Relaxed point defects in Y3BiO6 (R-3)

Each is one defect in a periodic cell, named by the atoms that it adds and removes. Nearby atoms may have rearranged, and its site needn't be the most stable one. Unless it was free, the lattice is the bulk crystal's, which may come from another functional.

Ni in place of one Y atom (Bi6NiO36Y17, charge -1, atomic moments summing to 1.9 μB), loosely relaxed in r2SCAN:
60
Lattice="4.843 -8.3884 0 -4.843 -8.3884 0 0 0 -11.4793" pbc="T T T"
Bi -0.042 -16.635 -11.358
O 2.003 -11.357 -10.747
O -0.861 -9.274 -10.689
O -1.19 -13.097 -10.646
Y -2.428 -5.273 -10.064
Y 0.897 -7.822 -10.04
Y 1.527 -3.744 -10.036
O 0.635 -1.563 -9.976
O 3.113 -8.192 -9.881
O -3.894 -6.954 -9.656
Bi 0.016 -11.264 -9.532
O -0.593 -4.025 -9.377
O -1.075 -6.936 -9.26
Ni -1.1 -14.719 -9.119
Y 3.341 -10.36 -9.097
Y -2.49 -8.701 -9.067
O 1.703 -5.867 -9.096
O 1.147 -9.532 -8.463
O -2.116 -10.961 -8.428
O 1.312 -12.671 -8.322
Bi -0.042 -5.565 -7.671
O -0.799 -14.889 -7.013
O 3.606 -10.163 -6.903
O -2.736 -8.573 -6.869
Y 0.935 -13.378 -6.302
Y 1.467 -9.317 -6.263
Y -2.383 -10.851 -6.233
O 0.651 -7.177 -6.166
O 1.049 -4.235 -6.09
Bi 0.002 -16.725 -5.863
O -1.69 -5.347 -5.933
O -1.036 -12.549 -5.5
O -0.622 -9.595 -5.42
O 1.7 -11.395 -5.278
Y 2.397 -5.914 -5.335
Y -1.456 -7.49 -5.244
Y -0.891 -3.353 -5.201
O 2.785 -8.169 -4.673
O -3.686 -6.743 -4.65
O 0.896 -1.884 -4.567
Bi -0.036 -11.197 -3.817
O -1.203 -7.286 -3.057
O 2.041 -5.776 -3.109
O -0.836 -3.657 -2.988
Y 2.48 -8.055 -2.454
Y -3.385 -6.51 -2.44
O 0.652 -12.765 -2.265
O 1.059 -9.834 -2.321
Y 0.917 -2.166 -2.337
O -1.698 -10.941 -2.131
Bi 0.021 -5.589 -1.91
O -0.66 -15.181 -1.679
O 3.784 -9.692 -1.479
O -3.133 -8.586 -1.537
Y -1.461 -13.114 -1.378
Y 2.381 -11.498 -1.43
Y -0.913 -8.957 -1.393
O 0.904 -7.484 -0.79
O -2.096 -5.411 -0.796
O 1.237 -3.944 -0.762

Ni in place of one Y atom (Bi6NiO36Y17, charge +1, atomic moments summing to 1.9 μB), loosely relaxed in r2SCAN:
60
Lattice="4.843 -8.3884 0 -4.843 -8.3884 0 0 0 -11.4793" pbc="T T T"
Bi 0.008 -16.687 -11.415
O -1.2 -12.554 -10.828
O 1.959 -11.4 -10.69
O -0.801 -9.297 -10.647
O -3.659 -7.139 -10.153
Y 0.876 -7.822 -10.062
Y -2.333 -5.279 -10.079
Y 1.518 -3.737 -10.101
O 0.605 -1.505 -10.135
O 3.247 -8.121 -10.035
Bi 0.009 -11.313 -9.495
O -0.594 -4.002 -9.329
O 1.741 -5.87 -9.241
Y 3.355 -10.344 -9.091
Y -2.421 -8.748 -9.084
O -1.034 -6.949 -9.134
Ni 3.485 -6.559 -8.799
O 1.352 -9.379 -8.476
O 1.211 -12.968 -8.422
O -2.268 -10.967 -8.445
Bi 0.007 -5.553 -7.6
O -0.919 -14.883 -6.983
O 3.684 -10.151 -6.896
O -2.78 -8.572 -6.873
Y 0.938 -13.422 -6.33
Y 1.499 -9.274 -6.284
Y -2.411 -10.871 -6.249
O 0.654 -7.159 -6.095
O -1.662 -5.376 -6.021
O 1.053 -4.244 -5.933
Bi -4.827 -8.4 -5.77
O -1.014 -12.54 -5.453
O -0.624 -9.621 -5.479
O 1.686 -11.425 -5.415
Y -1.48 -7.525 -5.245
Y 2.413 -5.924 -5.234
Y -0.927 -3.346 -5.202
O 2.781 -8.232 -4.589
O -3.684 -6.715 -4.615
O 0.855 -1.798 -4.58
Bi 0.009 -11.175 -3.911
O -1.329 -7.421 -3.022
O 2.213 -5.847 -3.024
O -0.915 -3.497 -2.983
Y 2.448 -8.044 -2.387
Y -3.353 -6.492 -2.416
Y 0.88 -2.197 -2.367
O 0.65 -12.798 -2.287
O -1.752 -10.898 -2.267
O 1.073 -9.804 -2.212
Bi -0.004 -5.579 -1.982
O -0.614 -15.234 -1.358
Y -1.454 -13.017 -1.443
Y 2.326 -11.502 -1.396
Y -0.906 -8.991 -1.375
O -3.25 -8.597 -1.354
O 3.818 -9.622 -1.285
O -1.977 -5.358 -0.852
O 1.156 -3.995 -0.856
O 0.79 -7.387 -0.818

Ni in place of one Y atom (Bi6NiO36Y17, charge +3), loosely relaxed in r2SCAN:
60
Lattice="4.843 -8.3884 0 -4.843 -8.3884 0 0 0 -11.4793" pbc="T T T"
Bi -4.822 -8.387 -11.472
O 2.082 -11.532 -10.591
O -0.751 -9.25 -10.634
O -1.31 -12.956 -10.482
O 3.144 -8.422 -10.323
O -3.533 -7.254 -10.305
Y 1.023 -7.814 -10.075
Y -2.432 -5.338 -10.086
O 0.632 -1.549 -10.099
Y 1.481 -3.693 -10.045
Bi -0.013 -11.228 -9.527
Y 3.364 -10.301 -9.087
Y -2.392 -8.738 -9.078
O -0.928 -6.878 -9.039
O -0.583 -4.101 -9.041
O 1.771 -5.841 -8.947
Ni -1.181 -13.919 -8.708
O 0.648 -13.308 -8.563
O -2.141 -10.905 -8.47
O 1.312 -9.473 -8.479
Bi 0.04 -5.597 -7.634
O -0.985 -14.762 -6.995
O 3.669 -10.037 -6.884
O -2.814 -8.574 -6.879
O -1.638 -5.369 -6.359
Y 0.823 -13.424 -6.318
Y -2.379 -10.821 -6.251
Y 1.465 -9.289 -6.267
O 0.591 -7.088 -6.226
O 0.978 -4.289 -6.219
Bi 4.819 -8.373 -5.827
O 1.672 -11.454 -5.52
O -1.093 -12.496 -5.373
O -0.643 -9.577 -5.399
Y -1.527 -7.505 -5.257
Y -0.963 -3.319 -5.277
Y 2.422 -5.917 -5.241
O 0.829 -1.858 -4.675
O 2.693 -8.175 -4.633
O -3.597 -6.592 -4.648
Bi 0.018 -11.2 -3.801
O -0.905 -3.569 -3.058
O -1.282 -7.348 -3.03
O 2.232 -5.813 -2.992
Y 2.467 -8.055 -2.383
Y -3.344 -6.466 -2.4
Y 0.921 -2.241 -2.421
O 0.638 -12.784 -2.157
O -1.685 -10.944 -2.234
O 1.098 -9.822 -2.155
Bi 0.016 -5.591 -1.95
O -0.591 -15.273 -1.359
Y 2.405 -11.515 -1.356
O 3.898 -9.687 -1.407
Y -0.889 -8.954 -1.379
O -3.228 -8.636 -1.416
Y -1.463 -13.104 -1.32
O 0.819 -7.383 -0.793
O -1.96 -5.382 -0.793
O 1.209 -3.96 -0.766

Ni in place of one Y atom (Bi6NiO36Y17, charge -3), loosely relaxed in r2SCAN:
60
Lattice="4.843 -8.3884 0 -4.843 -8.3884 0 0 0 -11.4793" pbc="T T T"
Bi 4.711 -8.194 -11.298
O -1.333 -12.786 -10.817
O 1.944 -11.441 -10.715
O -0.868 -9.336 -10.627
O 2.889 -8.621 -10.26
Ni -0.255 -14.129 -10.187
Y 1.484 -3.72 -10.054
Y 0.896 -7.832 -10.033
Y -2.416 -5.301 -10.034
O 0.594 -1.552 -9.9
O -3.822 -7 -9.594
Bi 0.034 -11.335 -9.439
O -0.625 -4.021 -9.384
O -1.1 -6.998 -9.154
O 1.518 -5.843 -9.24
Y 3.289 -10.411 -9.061
Y -2.516 -8.736 -9.013
O -2.16 -10.972 -8.382
O 1.146 -9.518 -8.39
O 1.507 -12.619 -8.176
Bi -0.049 -5.571 -7.723
O 3.631 -10.107 -6.845
O -2.789 -8.579 -6.792
O -0.736 -14.894 -6.587
Y 0.955 -13.404 -6.229
Y -2.398 -10.861 -6.197
Y 1.489 -9.309 -6.236
O 0.668 -7.172 -6.173
O 1.061 -4.238 -6.098
O -1.677 -5.354 -5.836
Bi -0.003 -16.72 -5.673
O -1.032 -12.489 -5.406
O -0.615 -9.587 -5.423
O 1.714 -11.392 -5.257
Y 2.39 -5.911 -5.3
Y -1.44 -7.486 -5.206
Y -0.879 -3.365 -5.187
O 2.689 -8.216 -4.576
O -3.576 -6.775 -4.535
O 0.945 -1.984 -4.506
Bi -0.024 -11.157 -3.809
O 2.037 -5.769 -3.097
O -1.173 -7.369 -3.023
O -0.902 -3.653 -2.993
Y 2.425 -8.08 -2.39
Y -3.37 -6.538 -2.363
O 0.66 -12.781 -2.292
Y 0.88 -2.175 -2.305
O -1.715 -10.953 -2.161
O 1.028 -9.85 -2.184
Bi -0.018 -5.587 -1.923
O -0.679 -15.222 -1.779
Y -1.465 -13.118 -1.474
O 3.774 -9.698 -1.528
O -3.133 -8.611 -1.499
Y 2.364 -11.491 -1.384
Y -0.934 -8.99 -1.326
O 0.804 -7.44 -0.78
O -2.042 -5.414 -0.786
O 1.145 -3.923 -0.796

Ni in place of one Y atom (Bi6NiO36Y17, charge -2, atomic moments summing to 1 μB), loosely relaxed in r2SCAN:
60
Lattice="4.843 -8.3884 0 -4.843 -8.3884 0 0 0 -11.4793" pbc="T T T"
Bi -0.08 -16.601 -11.367
O -1.187 -12.833 -10.76
O 2.004 -11.354 -10.691
O -0.912 -9.288 -10.657
Y 1.471 -3.644 -10.102
Y 0.858 -7.882 -10.046
O -3.61 -7.067 -10.02
Ni 3.385 -6.214 -10
Y -2.359 -5.27 -10.018
O 0.593 -1.527 -9.942
O 3.07 -8.186 -9.814
O 1.518 -5.818 -9.592
Bi 0.007 -11.306 -9.464
O -0.621 -3.971 -9.246
O -1.045 -6.963 -9.054
Y 3.339 -10.29 -9.037
Y -2.486 -8.719 -9.049
O 1.217 -12.825 -8.353
O -2.166 -10.991 -8.398
O 1.171 -9.545 -8.392
Bi 0.095 -5.556 -7.69
O 3.662 -10.068 -6.837
O -2.813 -8.569 -6.827
O -0.775 -14.921 -6.626
Y 0.915 -13.426 -6.292
Y -2.398 -10.849 -6.199
Y 1.491 -9.3 -6.224
O -1.616 -5.357 -6.161
O 0.685 -7.177 -6.129
O 1.079 -4.24 -5.998
Bi 0.007 -16.72 -5.672
O -1.031 -12.507 -5.426
O -0.627 -9.581 -5.424
O 1.727 -11.432 -5.341
Y -1.428 -7.469 -5.272
Y 2.407 -5.92 -5.235
Y -0.874 -3.376 -5.214
O 2.708 -8.223 -4.57
O -3.512 -6.663 -4.609
O 0.917 -1.974 -4.528
Bi 0.008 -11.183 -3.825
O -1.16 -7.314 -3.053
O 2.04 -5.782 -3.034
O -0.882 -3.737 -3.022
Y 2.457 -8.087 -2.396
Y -3.332 -6.495 -2.412
O 0.665 -12.765 -2.269
Y 0.894 -2.18 -2.342
O -1.695 -10.957 -2.212
O 1.041 -9.856 -2.22
Bi 0.008 -5.597 -1.879
O -0.604 -15.189 -1.79
O 3.763 -9.745 -1.579
O -3.148 -8.596 -1.518
Y -1.45 -13.111 -1.446
Y 2.377 -11.503 -1.391
Y -0.93 -8.986 -1.376
O 0.833 -7.539 -0.782
O -2.055 -5.372 -0.765
O 1.193 -3.879 -0.805

Ni in place of one Y atom (Bi6NiO36Y17, atomic moments summing to 1.1 μB), relaxed in r2SCAN:
60
Lattice="4.843 -8.3884 0 -4.843 -8.3884 0 0 0 -11.4793" pbc="T T T"
Bi -0.026 -16.641 -11.398
O 2.104 -11.383 -10.716
O -0.911 -9.156 -10.69
O -1.228 -13.093 -10.636
Y 0.899 -7.824 -10.055
Y -2.439 -5.262 -10.039
Y 1.534 -3.731 -10.029
O 0.631 -1.585 -9.959
O 3.116 -8.153 -9.9
O -3.878 -6.958 -9.679
Bi 0.004 -11.252 -9.589
O -0.586 -4.047 -9.204
Ni -1.088 -14.732 -9.105
Y 3.356 -10.311 -9.089
Y -2.504 -8.697 -9.066
O -1.048 -6.898 -9.136
O 1.72 -5.866 -9.051
O -2.056 -10.956 -8.45
O 1.161 -9.542 -8.483
O 1.145 -12.696 -8.377
Bi -0.001 -5.581 -7.663
O -0.803 -14.933 -7.006
O 3.625 -10.094 -6.884
O -2.784 -8.607 -6.859
Y 0.889 -13.384 -6.333
Y 1.46 -9.331 -6.27
Y -2.366 -10.852 -6.244
O 0.628 -7.161 -6.208
O -1.653 -5.358 -6.161
O 1.023 -4.259 -6.159
Bi -0.008 -16.729 -5.829
O -1.062 -12.567 -5.497
O -0.629 -9.59 -5.413
O 1.703 -11.43 -5.328
Y -1.477 -7.498 -5.265
Y 2.397 -5.932 -5.312
Y -0.899 -3.343 -5.223
O 2.723 -8.168 -4.678
O -3.616 -6.664 -4.675
O 0.893 -1.947 -4.604
Bi -0.024 -11.209 -3.792
O -1.193 -7.275 -3.08
O 2.04 -5.772 -3.104
O -0.86 -3.678 -3.021
Y 2.471 -8.061 -2.448
Y -3.374 -6.49 -2.447
Y 0.915 -2.187 -2.364
O 1.051 -9.841 -2.302
O 0.649 -12.759 -2.233
O -1.694 -10.946 -2.156
Bi 0.012 -5.589 -1.913
O -0.653 -15.188 -1.673
O -3.147 -8.591 -1.587
O 3.793 -9.697 -1.503
Y -1.472 -13.12 -1.373
Y 2.396 -11.499 -1.418
Y -0.928 -8.939 -1.406
O 0.904 -7.473 -0.794
O -2.087 -5.426 -0.769
O 1.219 -3.932 -0.749

Ni in place of one Y atom (Bi6NiO36Y17, charge +2, atomic moments summing to 2.8 μB), loosely relaxed in r2SCAN:
60
Lattice="4.843 -8.3884 0 -4.843 -8.3884 0 0 0 -11.4793" pbc="T T T"
Bi 0.008 -16.756 -11.452
O -1.249 -12.798 -10.588
O 2.016 -11.482 -10.625
O -0.773 -9.288 -10.641
O 3.134 -8.378 -10.304
O -3.601 -7.215 -10.251
Y 0.976 -7.794 -10.063
Y -2.407 -5.312 -10.072
Y 1.462 -3.701 -10.064
O 0.62 -1.538 -10.109
Bi -0.005 -11.238 -9.509
Y 3.351 -10.294 -9.083
Y -2.408 -8.74 -9.082
O -1.005 -6.912 -9.096
O 1.763 -5.835 -9.114
O -0.624 -4.042 -9.142
Ni -1.128 -14.077 -8.736
O 0.791 -13.236 -8.527
O -2.193 -10.949 -8.452
O 1.33 -9.396 -8.459
Bi 0.036 -5.588 -7.625
O -0.981 -14.755 -6.947
O 3.662 -10.064 -6.88
O -2.787 -8.577 -6.877
Y 0.872 -13.407 -6.304
Y 1.474 -9.256 -6.26
Y -2.4 -10.832 -6.244
O -1.669 -5.362 -6.232
O 0.612 -7.119 -6.113
O 1.007 -4.246 -6.08
Bi 4.83 -8.375 -5.797
O 1.671 -11.425 -5.477
O -1.064 -12.497 -5.375
O -0.644 -9.589 -5.408
Y -1.507 -7.501 -5.252
Y -0.952 -3.33 -5.267
Y 2.397 -5.901 -5.217
O 2.756 -8.189 -4.595
O -3.639 -6.637 -4.622
O 0.827 -1.803 -4.632
Bi 0.02 -11.174 -3.837
O -1.308 -7.369 -3.02
O 2.229 -5.812 -2.983
O -0.911 -3.544 -3.04
Y 2.457 -8.039 -2.367
Y -3.349 -6.468 -2.392
Y 0.904 -2.227 -2.404
O 0.642 -12.782 -2.193
O -1.708 -10.926 -2.242
O 1.093 -9.805 -2.156
Bi 0.003 -5.583 -1.969
O -0.596 -15.254 -1.351
Y 2.379 -11.508 -1.365
O 3.881 -9.667 -1.395
Y -0.897 -8.962 -1.372
O -3.239 -8.622 -1.39
Y -1.456 -13.057 -1.347
O 0.79 -7.38 -0.8
O -1.967 -5.365 -0.808
O 1.184 -3.964 -0.796
